Relaxed structures: amorphous SiO2/HfO2 with an oxide layer of 75% Ag and 25% Ge

Each slab has the added oxide between SiO2 below and HfO2 above. Learned potentials melted, quenched and relaxed it. DFT then relaxed only its middle, for up to 12 steps.

A slab (Ag6Ge2Hf24O103Si24), relaxed in r2SCAN:
159
Lattice="10.5 0 0 0 10.5 0 0 0 29" pbc="T T F"
O 7.074 5.351 5.42
O 8.519 3.264 5.491
O 4.987 6.878 5.58
O 9.658 9.838 5.612
O 0.181 1.954 5.76
O 0.359 4.674 5.772
O 10.15 7.222 5.783
O 5.812 2.971 5.859
O 3.707 4.437 5.895
O 2.232 6.563 5.85
O 7.643 7.976 5.861
Si 7.146 3.866 6.089
Si 6.57 6.749 6.071
Si 9.993 3.36 6.183
Si 3.713 6.039 6.243
Si 9.18 8.419 6.288
Si 0.029 0.477 6.411
Si 0.732 6.16 6.352
O 3.584 1.677 6.503
Si 4.358 3.107 6.592
O 1.559 10.446 6.62
Si 2.772 0.63 7.462
O 7.267 3.893 7.713
O 6.54 6.491 7.659
O 9.819 3.483 7.794
O 3.912 6.239 7.847
O 9.779 0.637 7.856
O 9.44 8.628 7.907
O 0.684 6.24 7.982
O 3.672 9.899 8.063
O 4.418 3.445 8.162
O 2.139 1.494 8.69
Si 8.556 4.02 8.668
Si 5.299 6.483 8.671
Si 9.726 9.904 8.932
O 8.817 5.601 8.991
O 5.317 8.012 9.214
Si 10.344 6.133 9.375
Si 4.242 9.208 9.402
Si 4.443 3.873 9.716
O 5.181 5.341 9.815
O 8.373 10.063 9.826
O 8.313 3.037 9.904
O 0.458 9.82 9.967
Si 1.932 2.255 10.102
O 2.857 3.624 10.075
O 3.039 8.545 10.238
O 0.314 2.323 10.317
O 10.288 7.445 10.307
O 4.965 10.371 10.281
O 0.516 5.074 10.428
O 5.383 3.021 10.762
Si 9.359 2.499 11.001
Si 0.235 8.728 11.197
Si 8.303 10.185 11.446
O 2.423 1.595 11.527
O 8.715 1.237 11.77
Si 3.023 8.224 11.847
Si 5.298 10.228 11.862
Si 0.291 4.75 12.003
O 6.857 9.755 12.019
O 9.471 3.738 12.059
O 9.429 9.191 12.059
O 3.231 6.718 12.248
O 1.482 8.682 12.196
Si 5.294 2.742 12.361
O 4.207 9.209 12.499
O 5.244 1.151 12.611
O 1.429 3.801 12.654
Si 2.508 2.602 12.824
O 3.915 3.413 12.848
O 10.431 6.006 12.946
O 6.402 3.34 13.41
Ag 4.866 6.326 13.373
Ag 8.392 5.974 13.581
O 2.458 1.802 14.211
Ag 8.981 3.283 14.271
O 6.472 5.811 14.624
O 9.688 1.273 14.785
Ag 0.638 5.205 14.857
Ge 6.143 4.108 15.012
O 4.609 3.736 15.848
Hf 2.863 2.244 16.087
O 7.466 3.646 16.055
O 1.556 3.791 16.132
Ag 7.864 6.898 16.092
Ge 10.121 1.464 16.382
O 1.29 1.212 16.942
Ag 0.898 9.084 17
O 3.631 0.748 17.322
O 9.269 8.029 17.364
O 9.751 2.863 17.482
O 9.387 0.326 17.578
O 6.266 5.605 17.63
O 6.233 8.295 17.647
O 2.979 8.485 17.63
O 6.391 0.286 17.756
O 9.71 5.327 17.811
O 2.681 5.679 17.763
Hf 4.467 4.586 17.882
Hf 7.92 4.186 18.02
Hf 4.594 9.526 18.044
Hf 1.031 4.271 18.071
Hf 7.948 9.393 18.1
O 3.04 3.119 18.156
O 5.826 3.198 18.458
Hf 2.533 1.359 19.138
Hf 9.737 6.89 19.192
Hf 2.646 7.13 19.202
Hf 6.373 1.528 19.292
Hf 9.801 1.524 19.278
Hf 6.228 6.915 19.273
O 0.859 7.998 19.282
O 8.101 2.704 19.381
O 0.938 2.76 19.427
O 7.978 8.037 19.589
O 4.535 8.137 19.58
O 8.051 0.205 19.747
O 0.965 0.254 19.691
O 4.448 0.442 19.688
O 0.982 5.525 19.718
O 4.54 5.534 19.674
O 7.888 5.481 19.671
O 2.725 1.427 21.365
O 6.231 1.424 21.365
O 9.728 1.427 21.368
O 2.725 6.678 21.367
O 6.23 6.675 21.362
O 9.731 6.675 21.362
O 2.729 4.149 21.562
O 6.229 4.147 21.555
O 9.729 4.147 21.564
O 2.728 9.4 21.564
O 6.23 9.396 21.558
O 9.728 9.399 21.559
Hf 4.479 0.012 21.848
Hf 7.979 0.014 21.849
Hf 4.479 5.263 21.846
Hf 7.979 5.262 21.845
Hf 0.977 0.014 21.851
Hf 0.979 5.264 21.851
Hf 6.228 2.676 22.948
Hf 6.229 7.925 22.948
Hf 9.728 7.925 22.948
Hf 2.729 2.676 22.951
Hf 9.728 2.676 22.955
Hf 2.728 7.926 22.952
O 0.978 1.381 23.326
O 4.478 1.38 23.32
O 7.979 1.381 23.325
O 0.976 6.631 23.325
O 4.481 6.629 23.321
O 7.98 6.631 23.318
O 0.979 3.824 23.378
O 4.48 3.822 23.373
O 7.975 3.824 23.375
O 0.976 9.074 23.376
O 4.479 9.071 23.375
O 7.977 9.073 23.375

A slab (Ag6Ge2Hf24O103Si24), relaxed in r2SCAN:
159
Lattice="10.5 0 0 0 10.5 0 0 0 28" pbc="T T F"
O 1.726 0.815 5.063
O 8.563 4.352 5.117
O 8.873 7.211 5.196
O 9.904 9.843 5.184
O 4.494 1.259 5.262
O 7.326 1.817 5.387
O 9.898 2.016 5.421
O 2.766 3.223 5.444
Si 0.227 0.651 5.726
O 5.592 3.574 5.668
O 6.58 5.995 5.726
Si 2.967 1.622 5.755
Si 8.563 2.838 5.803
Si 8.208 5.837 5.773
Si 5.797 2.002 5.93
O 1.761 5.754 5.949
Si 9.53 8.482 6.012
Si 2.728 4.519 6.398
Si 5.654 4.928 6.534
O 0.451 7.987 6.566
O 4.114 5.325 6.66
Si 1.43 6.865 7.1
O 8.553 8.902 7.225
O 0.432 0.506 7.341
O 2.876 1.287 7.35
O 8.64 5.703 7.344
O 8.455 3.114 7.416
O 5.712 1.647 7.501
O 2.737 7.598 7.73
O 2.188 3.916 7.813
O 6.353 4.644 7.98
Si 7.969 4.474 8.19
Si 1.719 0.686 8.325
O 0.811 6.047 8.352
O 2.668 9.923 8.634
O 6.681 10.021 8.643
Si 8.082 9.222 8.723
Si 5.879 0.932 8.952
Si 1.707 4.838 9.076
Si 2.372 8.47 9.12
O 3.167 5.437 9.624
O 7.762 7.883 9.63
O 9.177 10.038 9.582
O 0.94 0.899 9.724
O 8.495 4.462 9.699
O 4.543 0.822 9.782
O 0.881 8.664 9.832
O 6.875 1.865 9.902
Ag 3.31 2.541 9.937
O 5.521 6.65 10.15
O 1.144 3.91 10.191
O 3.306 7.953 10.34
Si 0.124 10.052 10.282
Si 3.961 6.488 10.511
Si 6.876 7.229 10.789
Si 8.353 4.6 11.295
Si 6.902 1.924 11.511
Ag 1.05 2.279 11.646
O 7.652 6.037 11.551
O 0.099 10.445 11.849
O 7.482 3.395 11.902
O 7.817 0.717 12.075
O 9.721 4.659 12.131
O 3.904 6.104 12.097
O 6.549 8.178 12.15
O 5.492 1.813 12.311
O 3.529 3.541 12.543
O 9.318 8.41 12.746
Ag 4.434 8.604 12.877
O 1.569 5.36 12.972
O 3.057 1.038 13.052
Si 3.152 5.032 13.06
Si 4.213 2.194 13.173
Hf 9.165 0.051 13.264
Si 0.174 4.653 13.416
Ge 7.808 7.969 13.448
O 0.567 3.118 13.821
O 2.528 8.901 13.899
Ag 0.597 7.711 14.084
Ge 2.255 0.046 14.249
O 8.921 1.709 14.448
O 7.582 6.535 14.382
O 0.579 0.612 14.456
O 3.654 5.175 14.582
O 7.893 9.365 14.598
O 4.522 2.378 14.744
O 10.065 5.41 14.693
Ag 5.611 5.888 14.656
Si 10.382 2.103 14.947
Ag 2.716 6.599 15.746
O 2.795 0.411 15.913
Hf 8.69 5.945 16.076
O 0.238 2.819 16.33
O 9.682 7.764 16.34
O 7.682 4.29 16.502
Hf 3.845 2.201 16.574
Hf 8.248 9.278 16.718
O 6.676 0.001 16.855
O 9.608 0.292 16.862
O 1.723 8.015 16.854
O 7.191 7.326 16.957
O 2.576 3.487 17.369
Hf 2.758 9.553 17.581
O 5.155 3.306 17.669
O 9.957 5.581 17.78
O 4.272 6.027 18.032
O 4.475 8.764 17.977
O 3.885 0.843 18.088
Hf 0.459 3.715 18.134
Hf 7.23 3.583 18.229
Hf 0.166 7.597 18.165
Hf 5.854 7.19 18.422
Hf 5.707 0.08 18.516
O 9.134 2.703 18.515
O 9.351 9.039 18.59
Hf 9.854 0.754 18.725
Hf 3.712 4.391 18.774
O 1.058 1.821 18.933
O 1.779 5.166 19.045
O 6.79 5.389 19.033
O 1.494 9.095 19.04
O 6.77 1.74 19.061
O 6.739 8.928 19.097
O 0.168 3.679 20.649
O 0.165 0.179 20.651
O 5.414 0.18 20.656
O 5.417 3.679 20.655
O 0.166 7.18 20.651
O 5.415 7.181 20.656
O 2.696 3.68 20.849
O 2.694 7.179 20.85
O 2.693 0.18 20.85
O 7.942 0.181 20.853
O 7.945 3.681 20.853
O 7.943 7.183 20.854
Hf 1.582 1.93 21.133
Hf 6.831 1.931 21.141
Hf 1.583 5.428 21.134
Hf 6.833 5.431 21.14
Hf 1.581 8.929 21.134
Hf 6.83 8.931 21.143
Hf 4.165 0.179 22.241
Hf 9.418 0.18 22.237
Hf 4.168 3.679 22.24
Hf 9.42 3.68 22.237
Hf 4.166 7.178 22.24
Hf 9.419 7.18 22.237
O 0.213 1.931 22.605
O 5.462 1.929 22.613
O 0.214 5.428 22.605
O 5.463 5.429 22.61
O 0.214 8.93 22.608
O 5.462 8.93 22.615
O 3.021 1.931 22.663
O 8.273 1.931 22.666
O 3.022 5.43 22.664
O 8.275 5.433 22.665
O 3.021 8.93 22.662
O 8.274 8.932 22.666

A slab (Ag6Ge2Hf24O103Si24), relaxed in r2SCAN:
159
Lattice="10.5 0 0 0 10.5 0 0 0 29" pbc="T T F"
O 9.453 1.031 5.472
O 2.692 1.472 5.484
O 0.976 9.902 5.464
O 3.265 4.152 5.707
O 4.354 6.725 5.73
O 9.105 8.671 5.671
O 3.424 9.337 5.657
O 8.498 3.562 5.853
Si 9.963 10.041 5.983
O 0.69 3.065 6.102
O 5.934 4.643 6.142
Si 2.359 10.477 6.079
Si 2.338 2.895 6.234
O 8.193 6.123 6.197
Si 9.647 2.476 6.267
Si 4.397 5.188 6.345
Si 4.208 8.184 6.477
Si 7.524 4.675 6.582
Si 8.807 7.499 6.804
O 5.645 8.907 6.756
O 9.979 10.101 7.606
O 2.252 0.192 7.711
O 10.143 7.243 7.667
O 9.347 2.107 7.83
O 2.799 2.696 7.791
O 3.351 7.867 7.83
O 3.961 5.355 7.913
O 7.769 8.031 7.911
Si 6.704 9.219 7.941
O 7.481 0.161 7.957
O 7.533 4.379 8.168
Si 9.003 0.622 8.387
Si 2.952 1.328 8.656
Si 3.072 6.487 8.666
O 1.5 6.109 8.799
O 4.458 0.77 8.919
Si 0.002 6.593 9.09
O 5.99 9.286 9.431
O 9.647 5.264 9.483
Si 8.112 4.736 9.653
O 9.458 0.202 9.911
Si 5.294 0.108 10.099
O 2.363 1.482 10.151
O 3.461 6.603 10.221
O 10.272 7.751 10.203
O 7.35 6.057 10.282
O 7.98 3.34 10.505
O 6.293 1.275 10.589
Ge 10.483 9.424 10.67
O 1.709 9.591 10.728
O 4.198 10.267 11.249
Si 2.646 0.309 11.295
Si 7.31 2.177 11.471
O 4.976 4.841 11.532
Si 4.213 6.291 11.579
Si 6.953 6.952 11.599
O 5.397 7.403 11.669
O 7.797 8.299 11.878
O 8.18 1.012 12.19
O 10.058 9.569 12.36
O 6.549 3.038 12.632
O 2.308 0.864 12.744
Ag 0.654 2.177 12.656
Ge 8.367 9.828 12.71
Si 5.967 4.524 12.803
O 7.067 5.781 12.784
O 9.686 3.581 13.018
O 3.331 6.28 12.953
Ag 9.33 6.266 13.668
O 4.99 4.6 14.101
Ag 3.012 2.392 14.162
O 7.875 9.687 14.333
Si 3.712 5.596 14.413
Si 9.201 3.283 14.501
O 8.1 4.475 14.842
O 8.542 1.881 14.882
O 2.507 4.559 14.916
Ag 4.807 8.706 14.892
O 0.446 6.195 15.174
O 4.065 6.698 15.506
Ag 7.551 7.819 15.5
O 0.007 3.537 15.579
Si 1.06 4.842 15.712
O 5.664 10.413 15.832
Hf 7.574 0.543 16.026
Si 7.335 4.661 16.263
O 6.24 3.529 16.441
O 6.665 6.104 16.556
Ag 9.949 7.108 16.982
O 8.575 9.551 16.983
O 1.257 4.71 17.34
O 8.553 4.537 17.374
O 3.694 8.585 17.417
O 3.826 1.496 17.549
O 8.983 1.573 17.521
Hf 4.848 6.873 17.564
O 0.91 8.792 17.57
O 6.451 1.291 17.697
O 0.98 1.52 17.667
O 4.114 4.904 17.661
O 6.198 8.472 17.744
Hf 10.245 3.189 17.935
Hf 4.948 10.201 17.886
Hf 4.976 3.097 17.966
Hf 10.277 10.345 17.991
O 8.797 6.908 18.996
Hf 2.269 8.458 19.039
Hf 2.426 1.486 19.144
Hf 2.47 5.062 19.133
Hf 7.618 8.559 19.139
Hf 7.729 1.548 19.228
O 3.581 6.81 19.165
Hf 7.822 5.2 19.268
O 3.472 10.222 19.335
O 3.51 3.218 19.446
O 8.821 10.237 19.446
O 1.001 3.328 19.544
O 6.33 3.316 19.482
O 8.895 3.282 19.477
O 6.292 6.556 19.499
O 1.154 6.675 19.594
O 6.234 10.244 19.619
O 0.987 10.303 19.642
O 2.175 4.993 21.249
O 2.173 8.498 21.246
O 2.175 1.499 21.251
O 7.426 1.498 21.252
O 7.424 4.995 21.254
O 7.422 8.496 21.251
O 4.897 1.494 21.44
O 10.147 1.502 21.447
O 4.896 4.991 21.445
O 10.145 4.997 21.445
O 4.895 8.492 21.443
O 10.145 8.498 21.447
Hf 0.764 3.249 21.735
Hf 6.014 3.243 21.733
Hf 0.759 6.747 21.73
Hf 6.01 6.743 21.734
Hf 0.761 10.249 21.733
Hf 6.012 10.244 21.733
Hf 3.429 1.493 22.834
Hf 8.678 1.498 22.838
Hf 3.426 4.99 22.834
Hf 8.677 4.995 22.838
Hf 3.424 8.492 22.832
Hf 8.674 8.496 22.837
O 2.134 3.247 23.21
O 7.383 3.246 23.21
O 2.13 6.748 23.202
O 7.379 6.749 23.209
O 2.131 10.244 23.206
O 7.38 10.247 23.209
O 4.576 3.24 23.259
O 9.826 3.249 23.263
O 4.571 6.741 23.258
O 9.822 6.745 23.259
O 4.573 10.243 23.256
O 9.822 10.248 23.258

A slab (Ag6Ge2Hf24O103Si24), relaxed in r2SCAN:
159
Lattice="10.5 0 0 0 10.5 0 0 0 29" pbc="T T F"
O 9.097 1.572 5.426
O 8.231 4.339 5.514
O 7.171 6.848 5.516
O 8.261 9.441 5.572
O 0.413 10.182 5.815
Si 9.341 0.075 6.077
Si 8.939 3.014 6.218
O 5.529 4.785 6.186
Si 7.1 5.345 6.196
Si 7.196 8.347 6.204
O 5.653 8.899 6.221
O 3.192 10.084 6.167
O 5.599 0.946 6.4
O 2.897 3.779 6.639
O 10.487 3.394 6.729
Si 4.717 10.113 6.787
Si 1.708 10.411 6.799
O 1.726 1.472 7.237
O 7.702 2.66 7.241
Si 4.393 4.19 7.245
Si 1.526 3.075 7.303
Si 6.295 1.896 7.538
O 9.164 0.213 7.695
O 7.702 8.119 7.733
O 7.541 5.536 7.756
O 5.116 2.912 7.941
O 1.435 9.415 8.055
O 4.487 10.1 8.396
O 4.138 5.215 8.477
O 6.744 0.899 8.73
Si 7.386 6.855 8.7
O 1.603 3.578 8.836
Si 8.28 0.438 9.015
O 5.848 6.997 9.199
O 3.083 7.508 9.176
Si 4.341 6.481 9.426
Si 1.918 8.661 9.407
O 9.279 1.582 9.623
O 0.238 5.639 9.626
O 8.501 6.94 9.851
Si 4.222 10.203 10.022
Si 0.925 4.279 10.132
O 0.541 8.118 10.075
O 8.128 9.864 10.219
O 2.655 9.824 10.27
Si 10.034 6.873 10.389
O 4.493 1.218 10.59
O 10.228 3.499 10.932
O 4.386 5.915 10.925
O 5.032 9.19 11.039
Si 9.804 1.951 11.083
O 2.126 4.553 11.158
O 0.577 1.251 11.759
Si 8.25 10.172 11.818
Si 3.179 5.522 11.896
O 8.568 1.303 12.014
O 9.88 6.596 11.988
Si 4.349 1.671 12.15
O 2.478 6.854 12.43
O 9.443 9.277 12.384
O 2.866 2.181 12.488
Si 5.377 9.421 12.645
O 5.363 2.825 12.674
O 6.955 9.817 12.674
O 4.596 0.321 13.026
Si 1.442 1.704 13.058
O 3.784 4.807 13.214
Ge 9.676 7.782 13.254
O 0.686 2.919 13.823
Si 4.992 3.929 13.85
O 5.079 8.341 13.789
O 0.663 8.129 14.048
O 1.604 0.497 14.086
Ag 8.78 1.79 14.322
O 6.305 4.755 14.282
Hf 2.273 6.851 14.384
O 8.546 7.355 14.539
O 1.039 5.368 14.746
O 9.158 4.115 14.87
Si 0.286 3.975 15.021
O 4.289 3.104 15.099
Ag 3.65 0.546 15.224
O 9.355 10.23 15.205
Hf 7.755 5.494 15.414
O 3.87 6.293 15.431
O 2.704 8.61 15.473
Hf 0.896 9.702 15.481
Hf 4.752 8.039 15.822
Hf 8.434 8.804 16.346
O 6.782 7.45 16.365
O 0.739 3.385 16.482
O 5.133 9.913 16.462
O 10.353 8.324 16.637
Ge 4.699 2.745 16.774
Ag 2.623 5.085 16.948
Ag 8.921 1.527 17
O 6.296 2.077 16.975
O 1.168 0.299 17.082
O 7.197 4.832 17.077
O 9.837 5.547 17.254
O 7.556 10.213 17.485
O 3.702 1.573 17.679
O 4.753 4.16 17.786
O 1.968 7.09 17.851
O 4.645 7.452 17.919
Hf 5.626 0.252 18.211
Hf 0.029 3.884 18.344
Hf 10.457 7.09 18.271
O 8.534 7.831 18.302
O 8.755 3.128 18.58
Hf 6.591 7.316 18.594
Hf 6.817 3.71 18.706
Hf 2.062 0.552 18.753
O 3.704 9.837 18.857
Hf 3.07 7.966 19.137
O 0.988 2.212 19.331
Ag 3.339 3.974 19.305
Ag 8.908 10.411 19.284
O 1.185 9.117 19.386
O 6.146 9.093 19.419
O 6.007 1.991 19.451
O 0.584 5.489 19.468
O 6.29 5.561 19.475
O 2.218 0.359 21.058
O 7.47 0.367 21.064
O 2.22 3.863 21.059
O 7.47 3.857 21.064
O 2.22 7.361 21.063
O 7.469 7.362 21.063
O 4.942 0.363 21.253
O 10.191 0.361 21.253
O 4.942 3.861 21.257
O 10.192 3.863 21.255
O 4.943 7.361 21.258
O 10.191 7.362 21.257
Hf 0.806 2.112 21.539
Hf 6.06 2.112 21.549
Hf 0.807 5.613 21.545
Hf 6.056 5.611 21.547
Hf 0.807 9.112 21.543
Hf 6.057 9.113 21.545
Hf 3.47 0.36 22.643
Hf 8.723 0.361 22.648
Hf 3.47 3.859 22.645
Hf 8.722 3.86 22.648
Hf 3.471 7.36 22.646
Hf 8.721 7.361 22.647
O 2.176 2.112 23.013
O 7.427 2.115 23.027
O 2.176 5.612 23.02
O 7.427 5.613 23.02
O 2.176 9.116 23.018
O 7.427 9.115 23.018
O 4.618 2.109 23.072
O 9.87 2.11 23.068
O 4.618 5.61 23.071
O 9.869 5.611 23.071
O 4.617 9.111 23.069
O 9.869 9.112 23.071

A slab (Ag6Ge2Hf24O103Si24), relaxed in r2SCAN:
159
Lattice="10.5 0 0 0 10.5 0 0 0 29" pbc="T T F"
O 8.393 4.509 5.318
O 8.244 7.063 5.308
O 7.973 9.884 5.393
O 0.347 5.81 5.529
O 7.394 2.097 5.66
O 5.726 4.216 5.793
O 3.001 4.612 5.822
Si 9.213 5.822 5.844
O 9.852 1.128 5.996
Si 7.237 3.66 6.097
Si 8.273 8.459 6.149
Si 8.248 0.815 6.169
O 0.649 3.451 6.24
Si 1.443 4.853 6.332
O 4.195 2.248 6.429
Si 4.308 3.884 6.516
O 9.821 8.393 6.586
Si 0.405 1.994 6.876
O 1.873 1.411 7.127
O 1.326 9.439 7.396
Si 3.43 1.327 7.517
O 9.158 5.789 7.471
O 7.431 8.527 7.565
O 3.8 10.243 7.621
O 7.784 0.582 7.722
O 7.485 3.846 7.709
O 1.698 5.361 7.863
Si 0.031 8.687 7.989
O 4.382 4.26 8.12
O 3.086 7.684 8.183
Si 2.68 9.255 8.244
O 10.147 2.132 8.272
Si 8.338 4.94 8.567
Si 7.905 9.722 8.603
Si 1.965 6.646 8.802
O 0.535 7.417 8.859
O 9.495 9.501 8.933
O 3.798 1.893 8.989
Si 3.456 3.449 9.34
O 1.784 3.395 9.447
O 9.576 4.279 9.445
Si 0.161 3.051 9.561
O 7.459 5.832 9.551
Ag 7.293 2.104 9.696
O 2.386 9.645 9.79
O 6.947 10.013 9.837
O 2.351 6.075 10.229
O 4.163 3.802 10.73
O 4.696 8.968 10.731
O 10.389 2.296 10.966
Si 7.286 6.283 11.116
Si 6.23 9.264 11.127
O 7.067 7.88 11.199
Si 3.195 9.392 11.193
O 7.88 2.851 11.627
O 5.929 5.584 11.601
Si 2.218 6.478 11.802
O 8.626 6.014 11.944
O 2.498 8.069 11.909
Si 4.649 4.688 12.002
O 3.047 0.067 12.233
Si 9.356 2.692 12.206
O 0.755 6.205 12.383
O 6.401 10.151 12.431
O 3.428 5.651 12.459
Ag 6.133 1.836 12.717
O 9.977 4.003 12.91
Si 9.83 5.612 12.973
O 5.1 3.805 13.276
Ag 8.331 9.412 13.277
O 9.371 1.552 13.405
Ag 1.468 9.511 13.532
Ag 4.179 0.526 14.067
O 9.583 6.142 14.441
O 1.18 1.655 14.61
Si 10.172 1.04 14.717
O 10.133 9.883 14.679
O 5.659 6.817 14.84
Hf 5.451 4.903 15.024
O 3.198 5.005 15.114
O 7.412 4.642 15.228
O 7.353 9.85 15.451
O 4.333 9.283 15.695
O 3.642 1.998 15.888
Hf 6.162 8.358 15.931
Si 2.087 1.622 15.981
O 1.967 7.598 15.99
Ge 2.099 5.744 16.131
O 9.581 1.196 16.261
Hf 8.765 5.564 16.273
O 1.902 0.034 16.449
O 8.193 7.628 16.515
Ge 2.825 9.062 16.472
Hf 9.005 9.617 16.546
O 0.406 5.767 16.699
O 5.349 4.292 16.876
O 1.354 2.557 17.045
O 5.65 0.993 17.574
Hf 4.642 2.694 17.622
O 9.134 3.944 17.587
O 5.886 8.166 17.832
O 10.191 8.532 17.795
O 2.567 5.628 17.871
Hf 10.228 2.222 18.183
O 7.667 5.861 18.217
O 2.751 8.663 18.211
Hf 1.016 7.166 18.258
O 8.01 9.808 18.369
O 8.306 2.088 18.904
Hf 8.32 7.667 18.9
O 3.285 3.012 18.994
Hf 6.783 0.789 19.092
Hf 7.733 4.082 19.156
Hf 4.498 8.268 19.215
O 0.137 0.495 19.309
O 5.959 3.002 19.349
Ag 2.393 0.854 19.404
O 9.991 6.486 19.409
Hf 2.333 4.607 19.624
O 0.686 3.278 19.672
O 4.892 6.502 19.697
O 1.909 6.748 20.048
O 5.542 9.88 19.976
O 7.213 7.418 20.586
O 9.431 8.473 20.758
O 8.811 4.226 20.904
O 3.797 4.777 21.138
O 6.428 1.395 21.247
Hf 10.223 10.307 21.212
O 3.815 1.397 21.298
O 9.135 1.499 21.275
O 6.326 4.842 21.256
O 3.865 8.247 21.262
O 1.043 4.87 21.481
Hf 0.374 6.866 21.463
Hf 5.305 3.123 21.633
Hf 10.473 3.068 21.74
Hf 5.411 6.657 21.663
O 1.115 1.211 21.805
O 1.137 8.814 22.011
Hf 5.212 10.336 21.976
Hf 7.986 8.078 22.335
O 6.011 8.605 22.465
Hf 7.897 4.77 22.659
O 9.29 6.503 22.671
Hf 7.765 1.457 22.812
Hf 2.591 4.872 22.783
O 8.725 9.978 22.774
Hf 2.691 1.593 22.944
Hf 2.831 8.219 22.92
O 6.659 3.209 23.142
O 3.938 3.193 23.174
O 6.86 6.444 23.161
O 4.016 6.485 23.182
O 1.562 6.628 23.224
O 9.134 3.126 23.293
O 1.46 3.202 23.346
O 3.392 10.174 23.369
O 6.149 0.514 23.551

A slab (Ag6Ge2Hf24O103Si24), relaxed in r2SCAN:
159
Lattice="10.5 0 0 0 10.5 0 0 0 29" pbc="T T F"
O 4.413 2.258 5.427
O 3.94 5.146 5.477
O 2.058 3.404 5.616
O 4.41 7.723 5.731
O 5.436 10.142 5.818
O 2.868 0.084 5.888
O 1.858 6.798 5.886
O 9.622 7.086 5.935
Si 3.628 3.621 5.961
O 0.536 1.276 6.124
O 7.02 7.79 6.093
Si 4.308 0.776 6.176
Si 3.434 6.524 6.213
O 0.703 9.109 6.305
Si 5.616 8.594 6.382
Si 0.883 2.815 6.545
O 10.113 3.799 6.456
O 7.891 5.193 6.566
Si 0.564 7.515 6.563
Si 1.424 10.497 6.624
Si 8.194 6.815 6.686
Si 8.693 3.921 7.23
O 8.135 2.381 7.278
O 3.928 3.719 7.55
O 4.317 1.161 7.767
O 3.536 6.479 7.823
O 5.439 8.671 7.999
O 1.507 2.741 8.061
O 1.609 0.13 8.246
O 0.491 7.145 8.159
O 6.822 0.281 8.295
O 8.406 7.182 8.267
Si 4.563 2.6 8.504
Si 7.302 1.797 8.562
O 6.127 2.892 8.602
O 8.848 4.271 8.79
Si 1.221 1.483 9.048
Si 6.03 9.64 9.149
Si 9.74 7.282 9.206
O 10.133 1.528 9.257
Si 3.181 6.492 9.389
O 4.102 2.705 10.008
O 2.503 5.16 10.049
O 2.325 7.803 9.974
O 9.796 8.73 9.953
O 7.818 1.722 10.113
O 4.808 10.208 10.067
O 6.982 8.857 10.199
Si 8.86 4.69 10.331
O 9.731 6.091 10.347
O 4.439 6.403 10.426
O 1.867 1.633 10.533
Si 9.343 1.796 10.634
O 7.35 5.05 10.786
Si 3.161 2.347 11.249
O 9.5 3.372 11.153
Si 3.524 5.274 11.446
O 9.791 0.501 11.549
Si 9.883 9.35 11.457
Si 2.239 8.016 11.583
Si 4.485 10.175 11.654
Si 7 8.653 11.81
O 2.936 3.74 12.036
O 0.781 8.681 12.045
O 3.943 1.154 12.091
Si 6.544 5.558 12.112
O 3.36 9.087 12.062
O 5.009 5.009 12.286
O 2.557 6.528 12.323
O 6.587 7.176 12.262
O 8.55 8.878 12.292
O 5.896 9.743 12.407
O 7.393 4.891 13.317
Ag 1.111 5.964 13.93
Ag 5.506 3.378 14.059
O 8.027 2.241 14.524
Ag 4.965 0.438 14.711
O 3.679 2.294 14.728
Hf 8.512 4.201 14.845
O 9.524 10.314 15
Ag 9.614 8.109 15.078
O 9.824 5.952 15.181
Ag 1.038 10.427 15.297
Ge 8.293 0.881 15.556
Ag 2.072 7.902 15.734
O 2.976 9.93 15.794
O 6.894 10.316 15.803
Ge 3.117 3.068 16.124
O 9.939 3.634 16.139
O 7.096 4.545 16.089
O 2.343 4.649 16.078
O 2.24 1.898 17.246
Hf 10.249 5.231 17.223
O 4.371 3.697 17.291
O 8.233 1.323 17.357
O 8.499 6.624 17.521
O 1.465 6.675 17.491
Hf 3.337 0.001 17.637
O 4.984 1.226 17.607
O 4.995 6.262 17.744
O 4.952 9.196 17.668
Hf 6.566 10.494 17.816
Hf 6.926 5.278 17.892
Hf 3.07 5.236 18.014
O 1.132 4.308 18.426
O 8.822 4.29 18.432
O 10.185 8.944 18.727
O 2.767 9.13 18.928
O 7.001 8.969 19.019
Hf 8.402 2.484 19.073
Hf 4.862 2.621 19.101
O 6.536 3.7 19.07
Hf 5.034 7.748 19.079
Hf 1.569 2.551 19.158
Hf 1.284 7.848 19.159
Hf 8.645 7.786 19.152
O 10.242 1.702 19.523
O 3.283 3.842 19.517
O 3.199 1.238 19.578
O 6.73 1.219 19.563
O 6.733 6.542 19.621
O 3.216 6.634 19.588
O 10.226 6.501 19.668
O 1.469 2.471 21.253
O 4.97 2.469 21.251
O 8.471 2.469 21.251
O 1.469 7.722 21.261
O 4.969 7.72 21.256
O 8.474 7.719 21.259
O 4.972 10.443 21.448
O 1.472 5.196 21.453
O 4.97 5.195 21.452
O 8.473 5.194 21.451
O 1.472 10.444 21.45
O 8.476 10.442 21.451
Hf 3.222 1.058 21.736
Hf 6.724 1.057 21.735
Hf 10.223 1.058 21.738
Hf 3.221 6.31 21.744
Hf 6.723 6.308 21.742
Hf 10.222 6.31 21.745
Hf 1.471 3.722 22.839
Hf 4.971 3.72 22.837
Hf 8.472 3.72 22.837
Hf 1.472 8.975 22.843
Hf 4.972 8.973 22.84
Hf 8.474 8.972 22.842
O 3.224 2.428 23.207
O 6.722 2.428 23.205
O 10.219 2.426 23.21
O 3.227 7.679 23.216
O 6.719 7.68 23.21
O 10.22 7.677 23.219
O 3.22 4.868 23.267
O 6.722 4.868 23.265
O 10.222 4.867 23.267
O 3.221 10.121 23.263
O 6.724 10.12 23.262
O 10.224 10.119 23.267
